Relaxed structures from a DFT study of atomic O adsorbed on Mo(110) precovered with 10.7 CO per nm²

They can include metastable forms and reference structures, such as a clean host or a free molecule. Learned potentials proposed many of the starting structures, and made any amorphous part.

A slab (C12Mo64O13), relaxed in rev-vdW-DF2 with the first 32 atoms held:
89
Lattice="10.9074 0 0 -3.6358 10.2836 0 0 0 22.5" pbc="T T F"
Mo 0 0 6
Mo 2.727 0 6
Mo 5.454 0 6
Mo 8.181 0 6
Mo -0.909 2.571 6
Mo 1.818 2.571 6
Mo 4.545 2.571 6
Mo 7.272 2.571 6
Mo -1.818 5.142 6
Mo 0.909 5.142 6
Mo 3.636 5.142 6
Mo 6.363 5.142 6
Mo -2.727 7.713 6
Mo 0 7.713 6
Mo 2.727 7.713 6
Mo 5.454 7.713 6
Mo 0.909 1.285 8.226
Mo 3.636 1.285 8.226
Mo 6.363 1.285 8.226
Mo 9.089 1.285 8.226
Mo 0 3.856 8.226
Mo 2.727 3.856 8.226
Mo 5.454 3.856 8.226
Mo 8.181 3.856 8.226
Mo -0.909 6.427 8.226
Mo 1.818 6.427 8.226
Mo 4.545 6.427 8.226
Mo 7.272 6.427 8.226
Mo -1.818 8.998 8.226
Mo 0.909 8.998 8.226
Mo 3.636 8.998 8.226
Mo 6.363 8.998 8.226
Mo 4.55 2.566 10.421
Mo 7.251 2.566 10.414
Mo 6.365 5.144 10.44
Mo 5.478 7.716 10.447
Mo 8.164 7.736 10.435
Mo -0.916 10.281 10.45
Mo 1.796 10.27 10.423
Mo 8.185 0 10.487
Mo 1.827 2.566 10.464
Mo 10.002 2.559 10.473
Mo -1.815 5.143 10.466
Mo 0.93 5.13 10.495
Mo 3.659 5.142 10.457
Mo -0.023 7.694 10.466
Mo 2.746 7.711 10.481
Mo -3.61 10.274 10.465
Mo 9.084 1.335 12.61
Mo -0.967 6.468 12.605
Mo 3.632 9.008 12.611
Mo 0.912 1.321 12.718
Mo 3.665 1.3 12.674
Mo 6.399 1.345 12.665
Mo 2.829 3.779 12.685
Mo 0.05 3.905 12.688
Mo 5.503 3.857 12.685
Mo 8.226 3.901 12.655
Mo 1.826 6.369 12.672
Mo 4.537 6.409 12.691
Mo 7.284 6.438 12.68
Mo 0.956 9.047 12.693
Mo 6.355 8.994 12.688
Mo -1.793 9.01 12.789
O 0.348 5.565 13.832
C -0.021 2.006 14.382
C -0.777 8.192 14.395
C 5.408 9.515 14.398
C 3.711 6.705 14.514
C 1.867 9.195 14.498
C -2.643 9.734 14.516
C 6.966 1.688 14.595
C 8.519 4.405 14.614
C 6.792 6.905 14.608
C 3.666 1.295 14.73
C 2.296 3.963 14.657
C 5.288 4.171 14.698
O -0.394 2.24 15.468
O -0.557 7.852 15.492
O 5.098 9.693 15.509
O 3.41 6.788 15.634
O 2.147 9.268 15.625
O 7.174 1.806 15.728
O 8.695 4.624 15.734
O -2.842 9.864 15.658
O 2.08 4.025 15.787
O 5.247 4.262 15.848
O 6.67 7.049 15.75
O 3.664 1.274 15.881

A slab (C12Mo64O13), relaxed in rev-vdW-DF2 with the first 32 atoms held:
89
Lattice="10.9074 0 0 -3.6358 10.2836 0 0 0 22.5" pbc="T T F"
Mo 0 0 6
Mo 2.727 0 6
Mo 5.454 0 6
Mo 8.181 0 6
Mo -0.909 2.571 6
Mo 1.818 2.571 6
Mo 4.545 2.571 6
Mo 7.272 2.571 6
Mo -1.818 5.142 6
Mo 0.909 5.142 6
Mo 3.636 5.142 6
Mo 6.363 5.142 6
Mo -2.727 7.713 6
Mo 0 7.713 6
Mo 2.727 7.713 6
Mo 5.454 7.713 6
Mo 0.909 1.285 8.226
Mo 3.636 1.285 8.226
Mo 6.363 1.285 8.226
Mo 9.089 1.285 8.226
Mo 0 3.856 8.226
Mo 2.727 3.856 8.226
Mo 5.454 3.856 8.226
Mo 8.181 3.856 8.226
Mo -0.909 6.427 8.226
Mo 1.818 6.427 8.226
Mo 4.545 6.427 8.226
Mo 7.272 6.427 8.226
Mo -1.818 8.998 8.226
Mo 0.909 8.998 8.226
Mo 3.636 8.998 8.226
Mo 6.363 8.998 8.226
Mo 2.706 0.004 10.434
Mo 7.249 2.542 10.436
Mo 4.536 2.574 10.401
Mo 6.368 5.143 10.443
Mo 2.752 7.691 10.442
Mo 8.162 7.738 10.438
Mo 4.567 10.268 10.449
Mo -0.891 2.573 10.457
Mo 1.823 2.562 10.457
Mo -1.815 5.146 10.479
Mo 0.929 5.131 10.487
Mo 3.655 5.141 10.454
Mo -0.011 7.711 10.485
Mo 5.467 7.712 10.468
Mo -3.626 10.277 10.477
Mo 1.819 10.265 10.474
Mo 3.654 1.29 12.646
Mo 6.35 1.312 12.602
Mo -0.964 6.463 12.606
Mo 0.926 9.007 12.6
Mo 0.91 1.331 12.728
Mo 9.078 1.319 12.682
Mo 2.832 3.789 12.672
Mo 5.487 3.843 12.655
Mo 0.065 3.888 12.681
Mo 8.237 3.905 12.688
Mo 1.832 6.373 12.659
Mo 4.538 6.399 12.711
Mo 7.259 6.44 12.704
Mo 3.618 8.976 12.679
Mo 6.354 8.995 12.714
Mo -1.804 9.012 12.811
O 0.384 5.558 13.812
C -0.626 8.27 14.325
C 2.61 9.598 14.323
C 8.087 1.926 14.357
C 0.158 2.059 14.467
C 8.577 4.771 14.495
C 3.664 6.824 14.495
C 5.472 9.518 14.478
C 6.663 6.89 14.602
C -2.615 9.671 14.569
C 3.593 1.291 14.697
C 5.488 3.952 14.705
C 2.45 4.056 14.672
O -0.209 7.995 15.387
O 2.282 9.836 15.422
O 7.734 2.026 15.47
O -0.088 2.366 15.566
O 8.828 5.044 15.598
O 3.327 6.946 15.603
O 5.247 9.645 15.615
O 6.519 7.006 15.746
O -2.792 9.806 15.712
O 3.554 1.27 15.847
O 2.297 4.157 15.808
O 5.495 3.996 15.856

A slab (C12Mo64O13), relaxed in rev-vdW-DF2 with the first 32 atoms held:
89
Lattice="10.9074 0 0 -3.6358 10.2836 0 0 0 22.5" pbc="T T F"
Mo 0 0 6
Mo 2.727 0 6
Mo 5.454 0 6
Mo 8.181 0 6
Mo -0.909 2.571 6
Mo 1.818 2.571 6
Mo 4.545 2.571 6
Mo 7.272 2.571 6
Mo -1.818 5.142 6
Mo 0.909 5.142 6
Mo 3.636 5.142 6
Mo 6.363 5.142 6
Mo -2.727 7.713 6
Mo 0 7.713 6
Mo 2.727 7.713 6
Mo 5.454 7.713 6
Mo 0.909 1.285 8.226
Mo 3.636 1.285 8.226
Mo 6.363 1.285 8.226
Mo 9.089 1.285 8.226
Mo 0 3.856 8.226
Mo 2.727 3.856 8.226
Mo 5.454 3.856 8.226
Mo 8.181 3.856 8.226
Mo -0.909 6.427 8.226
Mo 1.818 6.427 8.226
Mo 4.545 6.427 8.226
Mo 7.272 6.427 8.226
Mo -1.818 8.998 8.226
Mo 0.909 8.998 8.226
Mo 3.636 8.998 8.226
Mo 6.363 8.998 8.226
Mo 2.7 0.003 10.435
Mo 4.553 2.562 10.424
Mo 7.246 2.563 10.419
Mo 6.364 5.143 10.444
Mo 2.754 7.689 10.445
Mo 8.161 7.741 10.436
Mo 1.802 10.242 10.439
Mo 8.2 0.011 10.472
Mo -0.905 2.567 10.472
Mo 1.827 2.569 10.462
Mo -1.816 5.147 10.467
Mo 0.928 5.13 10.489
Mo 3.664 5.138 10.46
Mo -0.015 7.706 10.483
Mo 5.466 7.721 10.464
Mo -3.608 10.279 10.471
Mo 3.679 1.305 12.644
Mo 9.098 1.336 12.609
Mo -0.964 6.479 12.601
Mo 0.934 9.025 12.593
Mo 0.908 1.33 12.72
Mo 6.414 1.357 12.696
Mo 2.838 3.779 12.688
Mo 0.051 3.909 12.687
Mo 5.512 3.873 12.695
Mo 8.238 3.915 12.656
Mo 1.841 6.372 12.654
Mo 4.541 6.41 12.705
Mo 7.282 6.463 12.692
Mo 3.61 8.998 12.687
Mo 6.348 9.008 12.701
Mo -1.789 9.034 12.81
O 0.369 5.581 13.813
C -0.675 8.253 14.344
C 0.005 2.044 14.389
C 2.582 9.506 14.365
C 5.47 9.617 14.433
C 7.047 1.966 14.532
C 3.684 6.831 14.496
C 8.575 4.568 14.56
C 6.804 7.003 14.603
C -2.555 9.791 14.556
C 3.787 1.395 14.693
C 2.311 4.015 14.657
C 5.277 4.326 14.674
O -0.265 7.967 15.403
O -0.366 2.303 15.468
O 2.234 9.612 15.477
O 3.353 6.925 15.609
O 5.257 9.863 15.555
O 7.272 2.11 15.664
O 8.789 4.83 15.667
O 6.689 7.161 15.745
O -2.729 9.935 15.699
O 3.819 1.42 15.844
O 2.104 4.095 15.787
O 5.242 4.449 15.822

A slab (C12Mo64O13), relaxed in rev-vdW-DF2 with the first 32 atoms held:
89
Lattice="10.9074 0 0 -3.6358 10.2836 0 0 0 22.5" pbc="T T F"
Mo 0 0 6
Mo 2.727 0 6
Mo 5.454 0 6
Mo 8.181 0 6
Mo -0.909 2.571 6
Mo 1.818 2.571 6
Mo 4.545 2.571 6
Mo 7.272 2.571 6
Mo -1.818 5.142 6
Mo 0.909 5.142 6
Mo 3.636 5.142 6
Mo 6.363 5.142 6
Mo -2.727 7.713 6
Mo 0 7.713 6
Mo 2.727 7.713 6
Mo 5.454 7.713 6
Mo 0.909 1.285 8.226
Mo 3.636 1.285 8.226
Mo 6.363 1.285 8.226
Mo 9.089 1.285 8.226
Mo 0 3.856 8.226
Mo 2.727 3.856 8.226
Mo 5.454 3.856 8.226
Mo 8.181 3.856 8.226
Mo -0.909 6.427 8.226
Mo 1.818 6.427 8.226
Mo 4.545 6.427 8.226
Mo 7.272 6.427 8.226
Mo -1.818 8.998 8.226
Mo 0.909 8.998 8.226
Mo 3.636 8.998 8.226
Mo 6.363 8.998 8.226
Mo 4.55 2.566 10.421
Mo 7.251 2.566 10.414
Mo 6.366 5.144 10.438
Mo 5.479 7.716 10.447
Mo 8.165 7.735 10.435
Mo -0.915 10.28 10.45
Mo 1.797 10.27 10.424
Mo 8.186 -0.001 10.487
Mo 1.827 2.566 10.464
Mo 10.002 2.558 10.473
Mo -1.815 5.142 10.466
Mo 0.93 5.129 10.495
Mo 3.659 5.142 10.456
Mo -0.023 7.694 10.467
Mo 2.746 7.711 10.481
Mo -3.61 10.274 10.464
Mo 9.084 1.333 12.61
Mo -0.965 6.465 12.606
Mo 3.632 9.005 12.611
Mo 0.911 1.319 12.719
Mo 3.664 1.299 12.674
Mo 6.398 1.343 12.666
Mo 2.829 3.776 12.683
Mo 0.05 3.903 12.689
Mo 5.501 3.856 12.683
Mo 8.226 3.899 12.655
Mo 1.827 6.366 12.674
Mo 4.537 6.406 12.69
Mo 7.284 6.436 12.678
Mo 0.955 9.043 12.694
Mo 6.355 8.99 12.687
Mo -1.793 9.009 12.789
O 0.352 5.56 13.834
C -0.024 2 14.383
C -0.783 8.186 14.395
C 5.411 9.488 14.405
C 3.722 6.671 14.524
C 1.875 9.154 14.497
C -2.64 9.735 14.517
C 6.991 1.656 14.592
C 8.53 4.391 14.616
C 6.803 6.889 14.612
C 3.702 1.266 14.729
C 2.306 3.933 14.661
C 5.311 4.139 14.704
O -0.395 2.23 15.47
O -0.566 7.843 15.492
O 5.103 9.652 15.519
O 3.427 6.742 15.646
O 2.159 9.217 15.623
O 7.206 1.768 15.725
O 8.708 4.606 15.736
O -2.837 9.863 15.659
O 2.093 3.985 15.791
O 6.686 7.028 15.756
O 3.712 1.238 15.88
O 5.276 4.221 15.854

A slab (C12Mo64O13), relaxed in rev-vdW-DF2 with the first 32 atoms held:
89
Lattice="10.9074 0 0 -3.6358 10.2836 0 0 0 22.5" pbc="T T F"
Mo 0 0 6
Mo 2.727 0 6
Mo 5.454 0 6
Mo 8.181 0 6
Mo -0.909 2.571 6
Mo 1.818 2.571 6
Mo 4.545 2.571 6
Mo 7.272 2.571 6
Mo -1.818 5.142 6
Mo 0.909 5.142 6
Mo 3.636 5.142 6
Mo 6.363 5.142 6
Mo -2.727 7.713 6
Mo 0 7.713 6
Mo 2.727 7.713 6
Mo 5.454 7.713 6
Mo 0.909 1.285 8.226
Mo 3.636 1.285 8.226
Mo 6.363 1.285 8.226
Mo 9.089 1.285 8.226
Mo 0 3.856 8.226
Mo 2.727 3.856 8.226
Mo 5.454 3.856 8.226
Mo 8.181 3.856 8.226
Mo -0.909 6.427 8.226
Mo 1.818 6.427 8.226
Mo 4.545 6.427 8.226
Mo 7.272 6.427 8.226
Mo -1.818 8.998 8.226
Mo 0.909 8.998 8.226
Mo 3.636 8.998 8.226
Mo 6.363 8.998 8.226
Mo 4.55 2.566 10.421
Mo 7.252 2.567 10.414
Mo 6.366 5.144 10.438
Mo 5.479 7.716 10.447
Mo 8.165 7.736 10.435
Mo -0.916 10.281 10.45
Mo 1.797 10.27 10.424
Mo 8.186 0 10.487
Mo -0.906 2.559 10.473
Mo 1.827 2.566 10.464
Mo -1.815 5.143 10.466
Mo 0.93 5.13 10.495
Mo 3.659 5.143 10.456
Mo -0.022 7.694 10.467
Mo 2.747 7.712 10.481
Mo -3.61 10.275 10.464
Mo 9.084 1.334 12.61
Mo -0.965 6.467 12.606
Mo 3.633 9.007 12.611
Mo 0.911 1.321 12.719
Mo 3.665 1.302 12.674
Mo 6.399 1.344 12.665
Mo 2.829 3.778 12.684
Mo 0.051 3.906 12.689
Mo 5.502 3.859 12.683
Mo 8.226 3.901 12.655
Mo 1.828 6.368 12.674
Mo 4.538 6.408 12.689
Mo 7.285 6.438 12.679
Mo 0.956 9.046 12.693
Mo 6.356 8.992 12.687
Mo -1.792 9.011 12.789
O 0.352 5.562 13.834
C -0.023 2.006 14.382
C -0.782 8.188 14.395
C 5.415 9.498 14.405
C 3.724 6.682 14.522
C 1.874 9.162 14.496
C -2.633 9.746 14.517
C 6.988 1.664 14.592
C 8.528 4.397 14.615
C 6.811 6.901 14.612
C 3.709 1.28 14.729
C 2.308 3.943 14.661
C 5.314 4.154 14.703
O -0.394 2.238 15.469
O -0.564 7.847 15.492
O 5.107 9.667 15.518
O 3.43 6.756 15.644
O 2.158 9.227 15.622
O 7.201 1.778 15.725
O 8.706 4.613 15.735
O -2.829 9.875 15.659
O 2.095 3.998 15.791
O 6.696 7.044 15.755
O 3.723 1.258 15.88
O 5.28 4.241 15.853
